Relaxed surfaces of AsRa2 (P-3m1)

Miller indices refer to the conventional cell with roughly a = 4.9 Å, c = 8.3 Å. A slab's termination, or an adsorbate's site, needn't be the most stable one. Unless it was free, the lattice is the bulk crystal's, which may come from another functional.

A (0001) slab (2 As and 4 Ra atoms), relaxed in r2SCAN+rVV10:
6
Lattice="4.8514 0 0 -2.4257 4.2014 0 0 0 27.9374" pbc="T T F"
Ra 2.426 1.4 8.027
As 0 0 9.752
Ra 0 2.801 11.641
Ra 2.426 1.4 16.296
As 0 0 18.185
Ra 0 2.801 19.911

A (01-13) slab (5 As and 10 Ra atoms), relaxed in r2SCAN+rVV10:
15
Lattice="4.8514 0 0 -2.4257 15.1522 0 0 0 26.6939" pbc="T T F"
Ra 2.426 1.864 8.031
As 2.426 14.991 8.861
Ra 0 12.877 9.497
Ra 0 5.686 10.284
As 2.426 3.529 10.9
Ra 0 1.33 11.81
Ra 2.426 9.202 12.677
As 0 6.99 13.347
Ra 2.426 4.778 14.017
Ra 0 12.65 14.884
As 2.426 10.451 15.794
Ra 0 8.293 16.41
Ra 0 1.103 17.197
As 0 14.141 17.832
Ra 2.425 12.116 18.663

A (01-12) slab (4 As and 8 Ra atoms), relaxed in r2SCAN+rVV10:
12
Lattice="4.8514 0 0 0 11.8882 0 0 0 25.4049" pbc="T T F"
Ra 2.426 2.083 8.017
As 0 11.79 8.354
Ra 2.426 9.606 8.534
Ra 0 5.267 10.948
As 2.426 2.994 11.179
Ra 0 0.688 11.572
Ra 2.426 8.221 13.833
As 0 5.915 14.225
Ra 2.426 3.642 14.456
Ra 0 11.191 16.871
As 2.426 9.007 17.05
Ra 0 6.826 17.388
